Relaxed structures from a DFT study of Pt on Si's site next to interstitial O in Si (Fd-3m)

They can include metastable forms, forms that only their symmetry keeps from distorting, and reference structures, such as a clean host or a free molecule. Many lattices were held, and may come from another functional. Learned potentials proposed many of the starting structures, and made any amorphous part.

A supercell with the defect (1 O, 1 Pt and 215 Si atoms, charge +1, net moment 1 μB), relaxed in r2SCAN:
217
Lattice="16.3327 0 0 0 0 16.3327 0 -16.3327 0" pbc="T T T"
O 16.207 -0.119 0.086
Si 11.605 -15.701 0.675
Si 6.127 -15.65 0.683
Si 3.448 -12.885 0.705
Si 8.86 -12.943 0.677
Si 14.313 -12.943 0.684
Si 0.683 -10.206 0.683
Si 6.142 -10.191 0.681
Si 11.571 -10.212 0.68
Si 3.39 -7.473 0.677
Si 8.853 -7.479 0.678
Si 14.288 -7.486 0.677
Si 6.121 -4.761 0.68
Si 11.58 -4.753 0.665
Si 0.632 -4.728 0.675
Pt 14.141 -2.19 0.654
Si 3.389 -2.019 0.684
Si 8.847 -2.045 0.677
Si 0.865 -15.466 0.911
Si 10.227 -14.314 2.043
Si 7.503 -11.566 2.043
Si 12.938 -11.578 2.031
Si 4.767 -8.83 2.043
Si 10.215 -8.842 2.036
Si 15.652 -8.844 2.038
Si 2.019 -6.105 2.043
Si 7.491 -6.118 2.036
Si 12.937 -6.114 2.032
Si 4.754 -3.395 2.031
Si 10.219 -3.395 2.032
Si 7.488 -0.681 2.038
Si 4.79 -14.275 2.054
Si 15.688 -14.19 2.142
Si 2.058 -11.542 2.055
Si 15.627 -3.35 2.089
Si 12.982 -0.705 2.09
Si 2.142 -0.645 2.141
Si 8.851 -15.657 3.401
Si 14.332 -15.636 3.423
Si 6.144 -12.917 3.411
Si 11.577 -12.935 3.395
Si 3.415 -10.189 3.411
Si 8.856 -10.201 3.4
Si 14.292 -10.208 3.397
Si 0.676 -7.482 3.401
Si 6.131 -7.477 3.4
Si 11.573 -7.476 3.393
Si 3.398 -4.756 3.395
Si 8.856 -4.76 3.393
Si 14.282 -4.755 3.416
Si 11.578 -2.051 3.416
Si 0.696 -2 3.423
Si 6.125 -2.04 3.397
Si 3.476 -15.619 3.476
Si 0.714 -12.855 3.477
Si 2.06 -14.273 4.795
Si 7.497 -14.288 4.768
Si 12.928 -14.287 4.767
Si 4.77 -11.562 4.769
Si 10.213 -11.569 4.756
Si 15.653 -11.527 4.798
Si 2.044 -8.836 4.768
Si 7.488 -8.845 4.761
Si 12.931 -8.843 4.751
Si 4.764 -6.119 4.757
Si 10.209 -6.124 4.756
Si 15.656 -6.128 4.769
Si 2.045 -3.405 4.767
Si 7.489 -3.402 4.751
Si 12.926 -3.407 4.786
Si 4.805 -0.679 4.798
Si 10.205 -0.677 4.769
Si 15.662 -0.671 4.796
Si 11.57 -15.652 6.124
Si 0.694 -15.639 6.144
Si 6.147 -15.646 6.145
Si 3.417 -12.916 6.148
Si 8.855 -12.925 6.123
Si 14.299 -12.925 6.127
Si 0.686 -10.186 6.145
Si 6.13 -10.203 6.128
Si 11.572 -10.206 6.114
Si 3.407 -7.478 6.123
Si 8.847 -7.485 6.12
Si 14.289 -7.492 6.121
Si 0.681 -4.762 6.124
Si 6.127 -4.76 6.114
Si 11.56 -4.773 6.131
Si 3.408 -2.034 6.127
Si 8.841 -2.044 6.121
Si 14.291 -2.042 6.134
Si 4.772 -14.29 7.499
Si 10.208 -14.288 7.485
Si 15.653 -14.284 7.492
Si 2.043 -11.56 7.499
Si 7.488 -11.57 7.487
Si 12.926 -11.567 7.48
Si 10.206 -8.852 7.478
Si 4.763 -8.845 7.487
Si 15.649 -8.845 7.491
Si 2.044 -6.124 7.485
Si 7.48 -6.127 7.477
Si 12.925 -6.137 7.478
Si 4.766 -3.406 7.479
Si 10.196 -3.408 7.478
Si 15.654 -3.406 7.486
Si 2.049 -0.68 7.492
Si 7.488 -0.683 7.49
Si 12.927 -0.679 7.486
Si 8.834 -15.646 8.836
Si 14.288 -15.649 8.843
Si 11.57 -12.925 8.843
Si 8.848 -10.21 8.847
Si 14.296 -10.22 8.847
Si 0.686 -7.498 8.836
Si 6.123 -7.484 8.847
Si 11.566 -7.498 8.841
Si 3.408 -4.763 8.843
Si 8.834 -4.766 8.841
Si 14.287 -4.778 8.83
Si 0.683 -2.045 8.843
Si 6.113 -2.037 8.846
Si 11.554 -2.045 8.829
Si 3.406 -15.651 8.856
Si 0.681 -12.927 8.855
Si 6.129 -12.927 8.856
Si 3.406 -10.204 8.856
Si 2.041 -14.292 10.212
Si 7.484 -14.293 10.215
Si 12.93 -14.285 10.201
Si 4.762 -11.57 10.215
Si 10.205 -11.574 10.209
Si 15.65 -11.575 10.218
Si 12.921 -8.868 10.199
Si 2.04 -8.849 10.215
Si 7.483 -8.85 10.206
Si 15.647 -6.154 10.176
Si 4.759 -6.127 10.209
Si 10.195 -6.137 10.191
Si 2.047 -3.403 10.201
Si 7.465 -3.411 10.199
Si 12.914 -3.418 10.173
Si 4.757 -0.683 10.218
Si 10.178 -0.686 10.175
Si 15.651 -0.682 10.193
Si 11.519 -15.641 11.51
Si 14.295 -7.512 11.547
Si 0.691 -4.813 11.51
Si 11.557 -4.776 11.542
Si 14.274 -2.058 11.517
Si 8.82 -2.038 11.547
Si 0.673 -15.66 11.563
Si 6.119 -15.652 11.576
Si 3.399 -12.933 11.576
Si 8.845 -12.932 11.574
Si 14.293 -12.943 11.582
Si 0.681 -10.214 11.576
Si 6.123 -10.209 11.572
Si 11.569 -10.221 11.574
Si 3.401 -7.487 11.574
Si 8.842 -7.49 11.568
Si 6.112 -4.764 11.573
Si 3.39 -2.04 11.582
Si 15.629 -3.48 12.82
Si 12.852 -0.703 12.819
Si 4.751 -14.301 12.939
Si 10.209 -14.295 12.931
Si 15.648 -14.323 12.941
Si 2.032 -11.582 12.939
Si 7.48 -11.574 12.931
Si 12.933 -11.58 12.938
Si 4.758 -8.852 12.931
Si 10.2 -8.859 12.926
Si 15.651 -8.851 12.932
Si 12.9 -6.167 12.886
Si 2.038 -6.124 12.931
Si 7.474 -6.133 12.926
Si 4.753 -3.4 12.938
Si 10.165 -3.432 12.886
Si 2.01 -0.684 12.941
Si 7.481 -0.682 12.932
Si 14.165 -15.691 14.182
Si 14.293 -4.818 14.213
Si 0.642 -2.167 14.183
Si 11.515 -2.04 14.213
Si 3.385 -15.658 14.31
Si 8.848 -15.655 14.291
Si 0.675 -12.948 14.31
Si 6.12 -12.935 14.294
Si 11.577 -12.944 14.301
Si 3.398 -10.212 14.294
Si 8.844 -10.217 14.292
Si 14.292 -10.213 14.294
Si 0.677 -7.485 14.291
Si 6.116 -7.489 14.292
Si 11.562 -7.5 14.286
Si 3.389 -4.756 14.301
Si 8.833 -4.771 14.286
Si 6.12 -2.041 14.294
Si 15.336 -0.996 15.385
Si 12.88 -3.453 15.5
Si 7.495 -8.837 15.647
Si 10.208 -6.125 15.637
Si 15.637 -6.122 15.644
Si 10.21 -0.696 15.644
Si 7.488 -14.293 15.652
Si 12.943 -14.319 15.659
Si 2.099 -14.233 15.683
Si 10.213 -11.575 15.652
Si 15.656 -11.57 15.656
Si 4.788 -11.545 15.654
Si 12.93 -8.851 15.65
Si 2.039 -8.844 15.652
Si 4.758 -6.12 15.652
Si 2.014 -3.39 15.658
Si 7.482 -3.403 15.65
Si 4.763 -0.677 15.656

A supercell with the defect (1 O, 1 Pt and 63 Si atoms, charge +1, net moment 1 μB), relaxed in r2SCAN:
65
Lattice="10.8884 0 0 0 0 10.8885 0 -10.8885 0" pbc="T T T"
O 5.308 -0.118 0.083
Si 0.703 -10.249 0.674
Si 3.419 -7.502 0.679
Si 8.889 -7.444 0.691
Si 0.701 -4.744 0.68
Si 6.084 -4.742 0.674
Pt 3.297 -2.148 0.658
Si 8.832 -2.027 0.677
Si 6.307 -10.024 0.898
Si 2.057 -6.126 2.02
Si 10.208 -3.387 2.02
Si 4.795 -8.756 2.121
Si 10.236 -8.847 2.057
Si 7.485 -6.097 2.058
Si 4.72 -3.394 2.094
Si 2.051 -0.722 2.093
Si 7.575 -0.651 2.117
Si 3.44 -10.205 3.399
Si 0.699 -7.472 3.394
Si 3.389 -4.784 3.419
Si 8.862 -4.746 3.394
Si 0.661 -2.055 3.419
Si 6.128 -2.005 3.398
Si 8.895 -10.183 3.458
Si 6.151 -7.436 3.461
Si 2.042 -8.843 4.753
Si 7.497 -8.836 4.795
Si 4.761 -6.125 4.782
Si 10.201 -6.132 4.755
Si 2.018 -3.426 4.757
Si 7.49 -3.402 4.752
Si 4.767 -0.678 4.775
Si 10.206 -0.682 4.78
Si 0.652 -10.191 6.091
Si 6.125 -10.208 6.133
Si 3.425 -7.508 6.133
Si 8.854 -7.479 6.148
Si 0.662 -4.783 6.125
Si 6.142 -4.791 6.092
Si 3.384 -2.06 6.085
Si 8.825 -2.02 6.132
Si 4.749 -3.462 7.392
Si 1.981 -0.696 7.39
Si 4.765 -8.868 7.499
Si 10.203 -8.855 7.5
Si 2.014 -6.164 7.471
Si 7.477 -6.131 7.499
Si 10.168 -3.43 7.47
Si 7.465 -0.679 7.499
Si 3.289 -10.231 8.735
Si 6.102 -2.153 8.738
Si 3.419 -4.803 8.793
Si 0.642 -2.027 8.792
Si 8.835 -10.21 8.863
Si 0.682 -7.509 8.869
Si 6.123 -7.498 8.863
Si 8.824 -4.763 8.868
Si 4.464 -0.977 9.894
Si 2.01 -3.434 10.105
Si 2.056 -8.879 10.216
Si 7.544 -8.789 10.226
Si 4.756 -6.13 10.203
Si 10.23 -6.103 10.203
Si 7.454 -3.39 10.216
Si 10.203 -0.689 10.202

A supercell with the defect (1 O, 1 Pt and 63 Si atoms, charge +1, net moment 1 μB), relaxed in HSE06:
65
Lattice="10.8884 0 0 0 0 10.8885 0 -10.8885 0" pbc="T T T"
O 5.309 -0.116 0.078
Si 0.705 -10.253 0.673
Si 3.418 -7.502 0.679
Si 8.89 -7.443 0.692
Si 0.703 -4.742 0.681
Si 6.08 -4.74 0.673
Pt 3.297 -2.148 0.655
Si 8.833 -2.028 0.678
Si 6.307 -10.024 0.894
Si 2.056 -6.126 2.02
Si 10.208 -3.388 2.02
Si 4.796 -8.756 2.119
Si 10.237 -8.849 2.056
Si 7.484 -6.095 2.057
Si 4.721 -3.394 2.102
Si 2.05 -0.722 2.102
Si 7.575 -0.651 2.115
Si 3.443 -10.205 3.402
Si 0.698 -7.472 3.394
Si 3.385 -4.787 3.423
Si 8.861 -4.747 3.395
Si 0.659 -2.059 3.422
Si 6.129 -2.002 3.401
Si 8.894 -10.183 3.457
Si 6.151 -7.437 3.461
Si 2.042 -8.843 4.752
Si 7.497 -8.836 4.794
Si 4.761 -6.126 4.782
Si 10.201 -6.133 4.755
Si 2.018 -3.427 4.76
Si 7.49 -3.402 4.752
Si 4.768 -0.676 4.777
Si 10.205 -0.682 4.78
Si 0.651 -10.191 6.091
Si 6.125 -10.208 6.134
Si 3.423 -7.508 6.133
Si 8.854 -7.48 6.148
Si 0.661 -4.784 6.127
Si 6.142 -4.792 6.093
Si 3.384 -2.06 6.086
Si 8.824 -2.021 6.132
Si 4.749 -3.462 7.391
Si 1.98 -0.696 7.388
Si 4.765 -8.866 7.498
Si 10.203 -8.854 7.499
Si 2.014 -6.164 7.472
Si 7.478 -6.131 7.498
Si 10.167 -3.431 7.471
Si 7.466 -0.679 7.498
Si 3.285 -10.229 8.733
Si 6.105 -2.157 8.737
Si 3.421 -4.804 8.792
Si 0.64 -2.025 8.791
Si 8.836 -10.21 8.863
Si 0.68 -7.509 8.87
Si 6.123 -7.497 8.863
Si 8.824 -4.765 8.868
Si 4.469 -0.971 9.887
Si 2.009 -3.435 10.098
Si 2.054 -8.877 10.216
Si 7.546 -8.787 10.226
Si 4.756 -6.131 10.203
Si 10.232 -6.101 10.204
Si 7.456 -3.392 10.216
Si 10.203 -0.689 10.202

A supercell with the defect (1 O, 1 Pt and 63 Si atoms, charge +1, net moment 1 μB), relaxed in PBEsol:
65
Lattice="10.8884 0 0 0 0 10.8885 0 -10.8885 0" pbc="T T T"
O 5.315 -0.112 0.064
Si 0.706 -10.256 0.68
Si 3.42 -7.502 0.677
Si 8.894 -7.439 0.694
Si 0.712 -4.734 0.678
Si 6.076 -4.738 0.679
Pt 3.282 -2.158 0.666
Si 8.832 -2.027 0.676
Si 6.314 -10.017 0.899
Si 2.061 -6.123 2.016
Si 10.212 -3.384 2.016
Si 4.795 -8.752 2.122
Si 10.238 -8.848 2.056
Si 7.484 -6.093 2.056
Si 4.708 -3.387 2.095
Si 2.055 -0.732 2.098
Si 7.578 -0.651 2.118
Si 3.441 -10.204 3.398
Si 0.702 -7.468 3.39
Si 3.391 -4.787 3.422
Si 8.866 -4.742 3.39
Si 0.658 -2.053 3.423
Si 6.128 -2.005 3.397
Si 8.896 -10.179 3.46
Si 6.155 -7.433 3.463
Si 7.492 -3.4 4.749
Si 2.044 -8.84 4.751
Si 7.497 -8.836 4.798
Si 4.761 -6.127 4.786
Si 10.199 -6.134 4.751
Si 2.017 -3.428 4.756
Si 4.768 -0.677 4.775
Si 10.203 -0.682 4.785
Si 0.652 -10.186 6.089
Si 6.125 -10.208 6.136
Si 3.431 -7.513 6.137
Si 8.857 -7.478 6.15
Si 0.66 -4.785 6.122
Si 6.147 -4.791 6.089
Si 3.384 -2.062 6.08
Si 8.82 -2.015 6.137
Si 4.749 -3.462 7.386
Si 1.981 -0.698 7.383
Si 4.765 -8.872 7.506
Si 10.204 -8.855 7.502
Si 2.009 -6.171 7.467
Si 7.478 -6.13 7.501
Si 10.162 -3.435 7.466
Si 7.461 -0.679 7.506
Si 3.285 -10.235 8.736
Si 6.097 -2.155 8.74
Si 3.42 -4.808 8.783
Si 0.638 -2.027 8.783
Si 8.837 -10.21 8.865
Si 0.684 -7.511 8.874
Si 6.124 -7.497 8.864
Si 8.823 -4.763 8.873
Si 4.44 -1 9.903
Si 2.015 -3.432 10.09
Si 2.056 -8.883 10.221
Si 7.55 -8.783 10.225
Si 4.755 -6.128 10.203
Si 10.235 -6.097 10.206
Si 7.45 -3.389 10.22
Si 10.206 -0.691 10.202

A supercell with the defect (1 O, 1 Pt and 63 Si atoms, charge +1, net moment 1 μB), relaxed in RPBE:
65
Lattice="10.8884 0 0 0 0 10.8885 0 -10.8885 0" pbc="T T T"
O 5.315 -0.113 0.069
Si 0.703 -10.251 0.678
Si 3.419 -7.502 0.678
Si 8.893 -7.44 0.694
Si 0.703 -4.742 0.68
Si 6.081 -4.742 0.678
Pt 3.288 -2.155 0.66
Si 8.832 -2.027 0.677
Si 6.319 -10.013 0.903
Si 2.059 -6.125 2.018
Si 10.209 -3.386 2.018
Si 4.794 -8.751 2.123
Si 10.237 -8.847 2.057
Si 7.486 -6.095 2.057
Si 4.722 -3.397 2.103
Si 2.046 -0.719 2.103
Si 7.58 -0.652 2.12
Si 3.441 -10.202 3.4
Si 0.701 -7.469 3.393
Si 3.388 -4.787 3.423
Si 8.864 -4.744 3.392
Si 0.658 -2.054 3.422
Si 6.131 -2.005 3.4
Si 8.897 -10.179 3.461
Si 6.154 -7.433 3.464
Si 2.044 -8.841 4.752
Si 7.497 -8.836 4.797
Si 4.76 -6.127 4.785
Si 10.199 -6.133 4.753
Si 2.017 -3.427 4.758
Si 7.492 -3.401 4.752
Si 4.768 -0.677 4.775
Si 10.204 -0.683 4.784
Si 0.651 -10.187 6.089
Si 6.125 -10.208 6.135
Si 3.427 -7.51 6.135
Si 8.855 -7.478 6.149
Si 0.66 -4.784 6.125
Si 6.145 -4.792 6.09
Si 3.384 -2.061 6.082
Si 8.822 -2.018 6.134
Si 4.748 -3.464 7.387
Si 1.979 -0.698 7.385
Si 4.765 -8.868 7.501
Si 10.203 -8.855 7.501
Si 2.011 -6.169 7.469
Si 7.477 -6.13 7.5
Si 10.163 -3.433 7.468
Si 7.465 -0.679 7.501
Si 3.283 -10.228 8.73
Si 6.106 -2.159 8.733
Si 3.419 -4.807 8.787
Si 0.637 -2.027 8.787
Si 8.837 -10.21 8.864
Si 0.682 -7.511 8.872
Si 6.123 -7.497 8.864
Si 8.822 -4.763 8.871
Si 4.455 -0.987 9.88
Si 2.001 -3.443 10.09
Si 2.055 -8.881 10.219
Si 7.55 -8.783 10.224
Si 4.755 -6.13 10.204
Si 10.232 -6.101 10.204
Si 7.453 -3.391 10.219
Si 10.204 -0.689 10.203
